Relaxed structures from a DFT study of a free-standing (101) film of 4 cation layers cut from anatase (I41/amd) TiO2; 2×1 cell, with 2 × (O replaced by NH) on each face per 39 Å² cell

They can include metastable forms, forms that only their symmetry keeps from distorting, and reference structures, such as a clean host or a free molecule. Many lattices were held, and may come from another functional. Learned potentials proposed many of the starting structures, and made any amorphous part.

A film (4 H, 4 N, 28 O and 16 Ti atoms), relaxed in r2SCAN+rVV10:
52
Lattice="7.5494 0 0 1.8873 5.1251 0 0 0 28.5" pbc="T T F"
H 4.575 2.947 6.99
H 2.916 2.958 7.038
N 3.763 3.15 7.566
O 7.578 3.159 7.824
O 3.8 0.107 8.464
O 7.551 0.148 8.481
Ti 3.807 4.822 8.729
Ti 7.549 4.754 8.718
O 1.905 1.615 9.208
O 5.669 1.611 9.191
Ti 7.553 1.977 9.255
Ti 3.797 1.964 9.446
N 3.803 3.766 10.166
O 7.545 3.804 10.215
O 3.791 1.497 11.292
O 7.557 1.553 11.282
Ti 3.793 3.352 12.074
Ti 7.559 3.302 12.168
O 1.894 3.706 12.234
O 5.68 3.685 12.27
O 1.898 0.075 12.772
O 5.675 0.078 12.772
Ti 7.557 0.456 12.841
Ti 3.789 0.437 12.932
O 3.775 2.231 13.681
O 7.573 2.236 13.691
O 7.549 0.046 14.808
O 3.798 0.051 14.819
Ti 3.782 1.845 15.568
Ti 7.564 1.827 15.659
O 1.897 2.204 15.727
O 5.674 2.207 15.728
O 3.779 3.722 16.23
O 7.566 3.701 16.266
Ti 1.901 4.105 16.332
Ti 5.667 4.055 16.426
O 7.565 0.729 17.217
O 3.781 0.786 17.208
O 1.914 3.604 18.285
N 5.657 3.642 18.333
Ti 3.775 0.318 19.054
Ti 7.569 0.305 19.245
O 1.904 0.672 19.308
O 5.668 0.667 19.291
Ti 5.653 2.585 19.771
Ti 1.911 2.653 19.782
O 7.57 2.134 20.019
O 3.772 2.175 20.036
O 1.882 4.248 20.676
N 5.697 4.257 20.934
H 6.544 4.449 21.462
H 4.885 4.46 21.51

A film (4 H, 4 N, 28 O and 16 Ti atoms), relaxed in r2SCAN+rVV10:
52
Lattice="7.5494 0 0 1.8873 5.1251 0 0 0 28.5" pbc="T T F"
H 8.236 2.958 6.99
H 6.588 2.976 7.138
N 7.466 3.122 7.631
O 3.841 3.139 7.817
O 3.785 0.175 8.437
N 7.541 0.09 8.497
Ti 3.778 4.749 8.699
Ti 7.572 4.82 8.801
O 1.903 1.631 9.227
Ti 3.779 1.974 9.243
O 5.655 1.596 9.317
Ti 7.577 1.795 9.336
O 3.799 3.796 10.211
O 7.529 3.767 10.22
O 3.754 1.532 11.295
O 7.574 1.515 11.307
Ti 3.774 3.276 12.127
Ti 7.549 3.299 12.147
O 1.889 3.685 12.229
O 5.661 3.681 12.239
O 1.886 0.053 12.786
O 5.664 0.056 12.761
Ti 3.768 0.427 12.864
Ti 7.558 0.429 12.868
O 3.774 2.238 13.68
O 7.549 2.225 13.691
O 7.532 0.031 14.812
O 3.789 0.052 14.81
Ti 3.769 1.807 15.589
Ti 7.553 1.822 15.649
O 1.887 2.189 15.722
O 5.66 2.195 15.729
O 3.767 3.712 16.223
O 7.555 3.687 16.264
Ti 1.894 4.091 16.338
Ti 5.651 4.041 16.404
O 7.555 0.715 17.216
O 3.767 0.777 17.208
O 1.906 3.586 18.282
N 5.639 3.629 18.326
Ti 3.761 0.296 19.058
Ti 7.557 0.292 19.238
O 1.892 0.655 19.31
O 5.654 0.651 19.285
Ti 1.899 2.639 19.782
Ti 5.638 2.568 19.76
O 7.557 2.119 20.011
O 3.76 2.16 20.038
O 1.867 4.234 20.672
N 5.689 4.238 20.928
H 4.881 4.438 21.51
H 6.539 4.425 21.453

A film (4 H, 4 N, 28 O and 16 Ti atoms), relaxed in r2SCAN+rVV10:
52
Lattice="7.5494 0 0 1.8873 5.1251 0 0 0 28.5" pbc="T T F"
H 3.013 3.018 7.017
H 4.675 3.039 7.074
N 3.823 3.204 7.602
O 7.548 3.188 7.726
O 7.597 0.134 8.417
O 3.753 0.16 8.502
Ti 7.583 4.771 8.636
Ti 3.73 4.879 8.768
O 5.662 1.654 9.121
O 1.911 1.653 9.175
Ti 7.547 2.102 9.231
Ti 3.828 1.896 9.39
N 7.574 3.824 10.147
O 3.757 3.793 10.175
O 7.547 1.527 11.236
O 3.8 1.552 11.258
Ti 7.566 3.346 12.023
Ti 3.76 3.338 12.148
O 1.899 3.698 12.223
O 5.663 3.71 12.217
O 1.895 0.089 12.728
O 5.668 0.087 12.747
Ti 7.548 0.508 12.806
Ti 3.798 0.413 12.904
O 7.551 2.226 13.655
O 3.783 2.257 13.658
O 7.554 0.039 14.777
O 3.779 0.067 14.783
Ti 3.765 1.846 15.584
Ti 7.562 1.842 15.577
O 1.89 2.206 15.695
O 5.665 2.211 15.705
O 3.773 3.722 16.207
O 7.557 3.711 16.223
Ti 1.891 4.13 16.303
Ti 5.666 4.046 16.396
O 7.557 0.73 17.183
O 3.775 0.791 17.182
O 1.905 3.602 18.254
N 5.651 3.649 18.303
Ti 3.765 0.322 19.039
Ti 7.563 0.312 19.196
O 1.898 0.674 19.282
O 5.658 0.671 19.26
Ti 5.647 2.586 19.738
Ti 1.901 2.664 19.756
O 7.562 2.139 19.983
O 3.766 2.179 20.008
O 1.873 4.258 20.641
N 5.691 4.259 20.904
H 6.539 4.449 21.431
H 4.88 4.459 21.483
